Relaxed structures from a DFT study of one added water molecule (whole or as two hydroxyls) in amorphous In-Zn oxide (In:Zn = 1:5)

They can include metastable forms and reference structures, such as a clean host or a free molecule. Learned potentials proposed many of the starting structures, and made any amorphous part.

A periodic cell (H2In12O79Zn60), relaxed in r2SCAN:
153
Lattice="12.2385 0 0 0 12.2385 0 0 0 12.2385" pbc="T T T"
O 9.391 10.119 0.017
O 2.066 1.635 0.229
O 11.348 3.117 0.252
Zn 10.221 4.942 0.404
Zn 0.997 6.554 0.522
Zn 6.337 0.167 0.647
O 12.232 8.334 0.617
Zn 4.199 2.034 0.693
O 6.47 2.076 0.805
Zn 0.948 3.129 0.765
O 1.963 4.82 0.781
Zn 1.196 0.058 0.893
In 10.11 1.525 0.858
O 11.447 12.053 1.021
O 8.917 3.789 1.346
O 4.482 0.187 1.463
O 11.445 5.901 1.648
Zn 3.741 10.61 1.599
O 6.8 10.689 1.656
Zn 8.697 10.144 1.838
Zn 1.143 9.254 1.901
O 6.089 6.231 2.033
In 4.109 7.173 1.995
Zn 10.889 7.775 1.998
O 8.989 8.135 1.961
O 2.038 7.503 2.06
O 1.92 10.993 2.238
O 4.317 3.073 2.424
Zn 7.378 2.118 2.501
Zn 2.725 4.171 2.528
O 9.09 1.229 2.675
Zn 5.616 4.454 2.667
O 1.013 3.25 2.759
O 4.423 9.069 2.82
Zn 11.159 11.26 2.823
Zn 7.603 7.152 2.895
Zn 8.887 4.535 3.036
Zn 11.883 4.593 3.006
O 11.72 9.358 2.991
Zn 4.444 1.119 3.201
O 3.602 5.679 3.573
In 6.062 10.351 3.603
O 9.314 10.719 3.598
O 6.367 0.899 3.779
O 7.079 3.756 3.781
Zn 1.735 6.651 3.77
O 11.655 0.627 3.938
Zn 0.961 1.797 4.002
Zn 10.239 2.039 4.101
O 10.402 3.913 4.12
O 7.085 8.573 4.135
O 2.822 1.056 4.235
O 8.692 6.094 4.194
Zn 2.234 11.467 4.232
Zn 8.22 0.002 4.353
O 0.269 5.713 4.561
O 4.276 10.964 4.636
Zn 0.185 9.022 4.75
Zn 3.578 9.129 4.677
O 1.939 8.166 4.996
In 9.096 9.11 5.023
Zn 6.261 2.303 5.067
Zn 10.567 5.957 5.11
Zn 4.403 5.119 5.342
O 0.727 10.825 5.295
O 10.862 7.94 5.408
O 7.029 11.063 5.479
O 9.432 0.983 5.573
O 1.215 2.688 5.706
O 4.701 3.226 5.707
In 7.785 4.804 5.681
Zn 3.084 2.273 5.793
Zn 6.245 7.851 5.793
In 11.139 11.941 5.844
Zn 1.019 4.601 5.923
O 6.058 5.92 6.153
O 4.354 8.248 6.3
Zn 5.231 11.603 6.251
O 7.439 2.916 6.55
O 2.841 5.281 6.528
Zn 2.594 7.206 6.612
O 9.833 10.461 6.562
O 7.88 8.428 6.691
O 9.527 5.341 6.764
Zn 11.813 8.031 7.149
Zn 8.686 1.549 7.254
Zn 1.212 10.975 7.253
O 3.111 11.004 7.251
O 0.041 0.45 7.433
O 5.173 0.967 7.353
In 7.879 10.501 7.477
Zn 0.679 2.339 7.648
O 0.185 4.285 7.645
Zn 8.871 7.042 7.635
Zn 5.821 2.814 7.68
O 1.214 7.253 7.944
Zn 3.341 0.474 8.025
O 2.656 2.251 8.079
Zn 3.265 4.168 8.079
Zn 10.52 4.262 8.053
In 4.197 9.343 8.128
O 0.097 9.709 8.05
O 5.812 10.643 8.085
Zn 5.775 6.163 8.233
O 10.43 7.698 8.449
O 10 2.353 8.51
O 8.032 0.143 8.566
O 5.112 4.401 8.569
Zn 10.54 9.704 8.931
O 7.589 6.465 8.975
Zn 11.224 0.768 9.082
In 0.909 5.635 9.232
O 5.126 7.759 9.213
In 5.898 0.215 9.326
O 8.391 9.617 9.38
O 6.556 2.214 9.578
Zn 1.001 8.689 9.567
Zn 7.013 8.258 9.716
O 2.83 9.341 9.7
O 0.313 2.049 9.845
O 2.384 4.343 9.836
Zn 8.496 2.097 9.882
O 11.229 5.175 9.877
O 3.71 0.33 10
O 10.63 11.448 9.963
Zn 10.703 7.084 10.259
In 2.409 2.171 10.366
Zn 5.547 3.688 10.364
Zn 8.318 5.393 10.357
Zn 11.154 3.297 10.527
O 11.555 8.854 10.601
In 8.606 11.342 10.648
H 0.884 11.891 10.736
O 9.129 3.711 10.802
O 1.632 6.935 10.835
Zn 3.123 10.92 10.849
Zn 3.506 7.919 10.888
O 6.497 11.456 11.143
O 4.044 3.156 11.401
O 6.686 4.846 11.403
O 1.166 11.218 11.375
O 8.862 1.011 11.533
Zn 3.184 5.018 11.521
O 9.446 6.5 11.612
O 6.91 8.188 11.722
Zn 11.299 10.628 11.686
H 11.985 8.524 11.868
O 4.031 9.722 12.128
Zn 7.661 3.321 12.179
Zn 6.174 6.457 12.218
O 4.205 6.615 12.164
Zn 8.83 8.215 12.198
Zn 5.968 9.802 12.171

A periodic cell (H2In12O79Zn60), relaxed in HSE06:
153
Lattice="12.2385 0 0 0 12.2385 0 0 0 12.2385" pbc="T T T"
O 9.378 10.121 0.011
O 2.052 1.639 0.217
O 11.327 3.099 0.263
Zn 10.209 4.958 0.417
Zn 0.998 6.549 0.536
Zn 6.326 0.165 0.641
O 12.236 8.334 0.613
Zn 4.192 2.041 0.684
In 10.127 1.484 0.823
O 6.488 2.071 0.8
Zn 0.932 3.123 0.777
O 1.956 4.808 0.785
Zn 1.205 0.045 0.878
O 11.455 12.036 1.015
O 8.873 3.872 1.346
O 4.48 0.193 1.457
Zn 3.754 10.607 1.604
O 11.449 5.902 1.652
O 6.779 10.683 1.672
Zn 8.676 10.131 1.835
Zn 1.143 9.244 1.907
O 6.079 6.24 2.037
In 4.101 7.162 2.005
Zn 10.888 7.779 1.99
O 8.983 8.129 1.95
O 2.04 7.497 2.072
O 1.929 10.985 2.229
O 4.329 3.077 2.411
Zn 7.396 2.118 2.494
Zn 2.733 4.165 2.522
O 9.119 1.254 2.629
Zn 5.633 4.452 2.657
O 1.016 3.253 2.765
O 4.424 9.047 2.828
Zn 11.158 11.265 2.827
Zn 7.603 7.152 2.905
Zn 11.887 4.598 3.02
O 11.72 9.359 2.985
Zn 8.893 4.525 3.063
Zn 4.46 1.128 3.191
O 3.598 5.676 3.577
In 6.055 10.324 3.61
O 9.305 10.72 3.589
O 6.387 0.917 3.785
O 7.082 3.764 3.787
Zn 1.742 6.653 3.79
O 11.664 0.629 3.944
Zn 0.972 1.808 4.013
Zn 10.24 2.031 4.082
O 10.409 3.907 4.122
O 7.093 8.574 4.145
O 2.835 1.054 4.231
O 8.684 6.094 4.21
Zn 2.236 11.472 4.214
Zn 8.211 12.231 4.366
O 0.264 5.719 4.574
O 4.276 10.949 4.628
Zn 0.177 9.035 4.746
Zn 3.584 9.111 4.689
O 1.93 8.172 5.008
In 9.09 9.132 5.032
Zn 6.271 2.331 5.061
Zn 10.557 5.971 5.114
O 0.721 10.838 5.284
Zn 4.4 5.119 5.359
O 10.85 7.961 5.41
O 7.016 11.047 5.472
O 9.43 0.984 5.559
O 1.23 2.692 5.712
O 4.7 3.226 5.707
In 7.785 4.817 5.69
Zn 3.093 2.258 5.796
Zn 6.253 7.854 5.807
In 11.138 11.955 5.84
Zn 1.02 4.6 5.933
O 6.066 5.924 6.154
Zn 5.226 11.593 6.25
O 4.353 8.251 6.317
O 7.445 2.935 6.549
O 2.839 5.289 6.538
O 9.816 10.493 6.536
Zn 2.581 7.21 6.624
O 7.887 8.445 6.693
O 9.52 5.347 6.767
Zn 8.692 1.558 7.242
Zn 11.799 8.024 7.159
Zn 1.21 10.974 7.233
O 3.111 11 7.266
O 0.031 0.45 7.423
O 5.177 0.959 7.352
In 7.879 10.508 7.478
Zn 0.689 2.336 7.649
Zn 8.868 7.051 7.641
Zn 5.83 2.807 7.678
O 0.184 4.28 7.651
Zn 10.521 4.26 8.049
O 1.2 7.238 7.957
O 0.096 9.706 8.032
Zn 3.365 0.462 8.053
O 2.658 2.236 8.086
Zn 3.264 4.155 8.08
In 4.207 9.348 8.135
O 5.814 10.645 8.09
Zn 5.778 6.154 8.245
O 9.998 2.351 8.506
O 10.422 7.705 8.459
O 8.03 0.141 8.551
O 5.109 4.392 8.565
Zn 10.553 9.702 8.943
O 7.591 6.463 8.974
Zn 11.227 0.766 9.078
In 0.908 5.624 9.236
O 5.126 7.764 9.201
In 5.913 0.213 9.321
O 8.385 9.627 9.371
Zn 1.008 8.691 9.543
O 6.557 2.203 9.573
Zn 7.012 8.254 9.709
O 2.837 9.337 9.694
O 2.372 4.334 9.828
O 0.315 2.041 9.854
Zn 8.498 2.095 9.88
O 11.239 5.172 9.879
O 3.728 0.334 10.013
O 10.626 11.444 9.961
Zn 10.719 7.084 10.26
In 2.406 2.172 10.364
Zn 5.544 3.673 10.358
Zn 8.311 5.401 10.376
Zn 11.151 3.297 10.536
O 11.579 8.852 10.598
In 8.608 11.333 10.64
H 0.885 11.907 10.736
O 9.122 3.708 10.796
O 1.641 6.906 10.842
Zn 3.121 10.918 10.842
Zn 3.491 7.921 10.901
O 6.508 11.459 11.136
O 4.031 3.157 11.389
O 6.67 4.849 11.393
O 1.171 11.229 11.359
O 8.885 0.994 11.51
Zn 3.156 5.021 11.519
O 9.453 6.512 11.6
O 6.897 8.183 11.711
Zn 11.293 10.617 11.679
H 12.005 8.518 11.869
O 4.033 9.732 12.127
Zn 7.662 3.342 12.184
Zn 6.153 6.454 12.222
O 4.19 6.617 12.183
Zn 8.809 8.214 12.197
Zn 5.97 9.804 12.162

A periodic cell (H2In12O79Zn60), relaxed in r2SCAN:
153
Lattice="12.2385 0 0 0 12.2385 0 0 0 12.2385" pbc="T T T"
Zn 7.599 3.354 0.006
Zn 6.107 6.484 0.047
O 4.099 6.649 0.011
O 9.331 10.065 0.05
O 11.333 3.065 0.135
O 2.103 1.683 0.244
Zn 10.221 4.828 0.317
Zn 0.786 6.642 0.444
O 11.993 8.697 0.394
Zn 1.141 0.055 0.709
Zn 6.344 0.177 0.659
Zn 4.158 2.019 0.721
Zn 0.902 3.137 0.709
O 1.846 4.887 0.743
In 10.093 1.529 0.902
O 6.46 2.085 0.863
O 11.422 12.076 1.101
O 8.957 3.693 1.384
O 4.497 0.194 1.483
O 11.405 5.955 1.557
Zn 3.691 10.65 1.613
O 6.793 10.691 1.682
Zn 10.855 7.882 1.845
Zn 1.009 9.324 1.764
O 1.896 7.551 1.936
Zn 8.686 10.125 1.874
O 8.928 8.117 1.957
O 6.024 6.245 2.075
In 4.012 7.193 2.068
O 1.865 11.018 2.202
O 4.26 3.112 2.416
Zn 7.391 2.096 2.549
Zn 2.653 4.196 2.496
Zn 5.611 4.431 2.646
O 0.947 3.267 2.717
O 9.091 1.193 2.753
O 4.365 9.092 2.822
Zn 11.826 4.635 2.942
Zn 7.562 7.158 2.921
Zn 11.153 11.274 2.882
Zn 8.9 4.533 3.017
O 11.682 9.349 3.013
Zn 4.444 1.117 3.223
O 3.472 5.713 3.558
In 6.051 10.347 3.615
O 9.307 10.696 3.648
Zn 1.613 6.717 3.683
O 6.352 0.897 3.824
O 7.074 3.757 3.769
Zn 0.943 1.807 3.949
O 11.666 0.592 4.042
O 10.403 3.894 4.113
O 8.717 6.096 4.147
O 2.793 1.042 4.199
Zn 10.266 2.018 4.164
O 7.064 8.577 4.173
Zn 2.132 11.481 4.172
Zn 8.253 0.015 4.384
O 0.24 5.696 4.529
O 4.301 10.988 4.649
Zn 0.163 9.014 4.75
Zn 3.531 9.185 4.694
O 1.917 8.16 4.966
Zn 6.253 2.314 5.1
Zn 10.575 5.998 5.07
In 9.09 9.133 5.072
Zn 4.366 5.093 5.277
O 0.731 10.79 5.36
O 10.854 7.964 5.495
O 7.083 11.061 5.503
In 7.828 4.806 5.632
O 9.477 0.953 5.658
O 1.149 2.572 5.721
O 4.654 3.209 5.666
Zn 3.037 2.245 5.781
Zn 6.239 7.867 5.838
Zn 0.975 4.503 5.858
O 6.067 5.897 6.038
In 11.204 11.974 6.001
Zn 5.271 11.653 6.234
O 4.317 8.24 6.259
O 7.473 2.936 6.543
O 2.803 5.202 6.465
Zn 2.591 7.133 6.55
O 9.538 5.446 6.716
O 7.923 8.417 6.725
O 9.913 10.436 6.731
Zn 11.797 7.966 7.208
Zn 8.755 1.568 7.333
Zn 1.277 10.845 7.288
O 3.155 11.002 7.264
O 5.206 0.998 7.351
In 7.865 10.535 7.503
O 0.104 4.154 7.554
O 0.147 0.266 7.659
Zn 0.593 2.212 7.717
Zn 5.888 2.806 7.711
Zn 9.011 7.107 7.711
O 1.153 7.072 7.832
Zn 3.379 0.487 8.017
Zn 3.291 4.102 7.999
Zn 10.409 4.267 7.975
O 2.642 2.246 8.071
Zn 6.021 6.048 8.059
In 4.253 9.369 8.083
O 5.824 10.706 8.081
O 0.215 9.588 8.222
O 5.128 4.416 8.543
O 8.067 0.148 8.625
O 9.92 2.494 8.577
O 10.521 7.756 8.701
Zn 10.501 9.774 8.719
O 5.469 7.806 8.823
O 7.721 6.383 8.961
In 0.781 5.429 9.115
H 4.378 7.093 9.247
In 5.923 0.221 9.367
Zn 1.211 8.431 9.435
O 8.417 9.631 9.364
O 3.417 6.768 9.535
O 6.557 2.229 9.602
H 3.368 5.796 9.617
Zn 12.207 0.058 9.73
Zn 7.162 8.205 9.694
O 2.925 9.324 9.724
O 0.404 1.968 9.845
O 2.411 4.387 9.844
O 11.093 4.974 9.775
Zn 8.498 2.07 9.934
O 3.759 0.356 9.992
O 10.753 11.107 10.123
In 2.464 2.157 10.371
Zn 11.044 3.06 10.363
Zn 5.581 3.728 10.356
Zn 8.363 5.36 10.39
Zn 10.931 6.902 10.407
O 0.682 6.977 10.68
In 8.7 11.313 10.675
Zn 2.927 10.999 10.809
O 9.049 3.683 10.94
Zn 3.581 8.147 11.153
O 1.071 11.359 11.204
O 6.557 11.474 11.166
O 4.088 3.172 11.415
O 6.653 4.904 11.443
O 8.922 0.966 11.54
O 9.491 6.504 11.61
Zn 3.222 4.924 11.668
O 6.844 8.176 11.68
Zn 11.4 10.41 11.898
O 4.04 9.827 12.118
Zn 8.778 8.179 12.199
Zn 6.005 9.849 12.17

A periodic cell (H2In12O79Zn60), relaxed in HSE06:
153
Lattice="12.2385 0 0 0 12.2385 0 0 0 12.2385" pbc="T T T"
Zn 7.606 3.361 0.009
O 4.094 6.65 0.024
O 11.327 3.049 0.135
Zn 6.096 6.478 0.051
O 9.309 10.069 0.051
O 2.093 1.686 0.227
Zn 10.216 4.826 0.317
O 11.982 8.703 0.389
Zn 0.783 6.631 0.453
Zn 1.141 0.047 0.691
Zn 6.327 0.176 0.66
Zn 4.138 2.022 0.714
Zn 0.895 3.135 0.714
O 1.847 4.879 0.74
In 10.095 1.518 0.882
O 6.476 2.079 0.864
O 11.422 12.078 1.099
O 8.954 3.707 1.381
O 4.488 0.198 1.48
O 11.404 5.949 1.56
Zn 3.7 10.643 1.619
O 6.774 10.685 1.702
Zn 10.849 7.882 1.834
Zn 1.001 9.311 1.762
O 1.898 7.544 1.938
O 8.919 8.109 1.947
Zn 8.666 10.11 1.881
O 6.019 6.247 2.076
In 4.005 7.182 2.071
O 1.869 11.007 2.19
O 4.267 3.113 2.402
Zn 7.403 2.086 2.548
Zn 2.661 4.194 2.488
Zn 5.627 4.424 2.631
O 9.111 1.195 2.727
O 0.954 3.27 2.717
O 4.367 9.068 2.826
Zn 7.565 7.155 2.934
Zn 11.152 11.283 2.885
Zn 8.91 4.504 3.035
Zn 11.831 4.633 2.955
O 11.678 9.352 3.006
Zn 4.453 1.116 3.218
O 3.472 5.714 3.555
In 6.047 10.316 3.624
Zn 1.62 6.72 3.694
O 9.303 10.689 3.651
O 6.365 0.909 3.837
O 7.079 3.76 3.768
Zn 0.952 1.823 3.963
O 11.681 0.592 4.054
O 10.413 3.879 4.113
O 8.714 6.081 4.148
O 2.8 1.036 4.201
Zn 10.265 2.003 4.154
O 7.073 8.574 4.186
Zn 2.112 11.489 4.15
Zn 8.249 0.008 4.39
O 0.232 5.705 4.535
O 4.311 10.972 4.638
Zn 0.153 9.021 4.742
Zn 3.54 9.168 4.699
O 1.909 8.166 4.97
Zn 6.259 2.342 5.094
Zn 10.565 6.018 5.072
In 9.085 9.159 5.095
Zn 4.367 5.098 5.291
O 0.72 10.795 5.353
O 10.842 7.986 5.505
O 7.082 11.044 5.503
In 7.829 4.817 5.635
O 9.481 0.944 5.653
O 1.165 2.588 5.725
O 4.653 3.215 5.656
Zn 3.046 2.238 5.779
Zn 0.976 4.514 5.869
Zn 6.246 7.87 5.855
O 6.08 5.901 6.045
In 11.205 11.979 6.003
Zn 5.274 11.646 6.229
O 4.316 8.245 6.272
O 7.478 2.955 6.538
O 2.806 5.213 6.471
Zn 2.58 7.14 6.555
O 9.531 5.451 6.715
O 7.929 8.434 6.732
O 9.905 10.457 6.732
Zn 11.791 7.968 7.225
O 5.213 0.991 7.345
Zn 8.759 1.575 7.322
Zn 1.275 10.844 7.274
O 3.155 10.999 7.274
In 7.859 10.544 7.51
O 0.143 0.266 7.648
O 0.111 4.158 7.563
Zn 0.61 2.214 7.719
Zn 5.9 2.797 7.712
Zn 9.008 7.11 7.718
O 1.145 7.064 7.84
Zn 3.404 0.48 8.036
Zn 3.293 4.101 8
Zn 10.417 4.268 7.971
O 2.654 2.24 8.074
Zn 6.02 6.041 8.071
In 4.258 9.376 8.085
O 5.822 10.709 8.088
O 0.221 9.587 8.22
O 5.132 4.404 8.539
O 8.06 0.149 8.613
O 9.914 2.499 8.569
O 10.513 7.772 8.707
Zn 10.502 9.787 8.715
O 5.457 7.806 8.813
O 7.719 6.386 8.964
In 0.776 5.431 9.12
H 4.365 7.091 9.241
In 5.935 0.219 9.366
Zn 1.221 8.428 9.431
O 8.403 9.645 9.362
O 6.558 2.218 9.6
H 3.344 5.8 9.609
O 3.422 6.769 9.55
Zn 12.208 0.053 9.727
Zn 7.15 8.208 9.683
O 2.938 9.319 9.719
O 0.415 1.966 9.844
O 2.406 4.401 9.832
O 11.099 4.976 9.772
Zn 8.501 2.07 9.931
O 3.774 0.361 9.999
O 10.746 11.107 10.127
In 2.464 2.156 10.364
Zn 11.046 3.064 10.359
Zn 5.579 3.715 10.351
Zn 8.354 5.371 10.411
Zn 10.935 6.904 10.403
O 0.683 6.972 10.682
In 8.699 11.31 10.675
Zn 2.935 10.996 10.801
O 9.046 3.683 10.933
Zn 3.597 8.152 11.158
O 1.08 11.361 11.19
O 6.563 11.48 11.165
O 4.074 3.171 11.4
O 6.642 4.898 11.443
O 8.944 0.957 11.522
O 9.496 6.513 11.607
Zn 3.21 4.926 11.659
O 6.83 8.171 11.669
Zn 11.38 10.417 11.906
O 4.047 9.831 12.119
Zn 8.758 8.179 12.197
Zn 6.013 9.853 12.169
